Relaxed structures from a DFT study of gaseous TaHCl3; name: trichlorohydridotantalum

They can include metastable forms and fragments. An ion may have rearranged or come apart. Learned potentials proposed many of the starting structures.

The neutral form of TaHCl3 (3 Cl, 1 H and 1 Ta atoms, doublet), relaxed in ωB97X-D3(BJ):
5
pbc="F F F"
Ta 0.02 -0.021 0.061
H -0.001 1.498 -0.791
Cl -1.464 0.528 1.689
Cl 2.273 -0.254 0.208
Cl -0.827 -1.751 -1.167

The cation of TaHCl3 (3 Cl, 1 H and 1 Ta atoms, charge +1, singlet), relaxed in ωB97X-D3(BJ):
5
pbc="F F F"
Ta 0.004 -0.024 0.014
H -0.193 1.47 -0.835
Cl -1.092 0.283 1.891
Cl 2.178 -0.215 0.253
Cl -0.896 -1.514 -1.324

The anion of TaHCl3 (3 Cl, 1 H and 1 Ta atoms, charge -1, triplet), relaxed in ωB97X-D3(BJ):
5
pbc="F F F"
Ta -0.002 0.018 -0.012
H -0.109 1.487 -1.025
Cl -1.323 0.479 1.918
Cl 2.316 -0.243 0.474
Cl -0.883 -1.742 -1.355
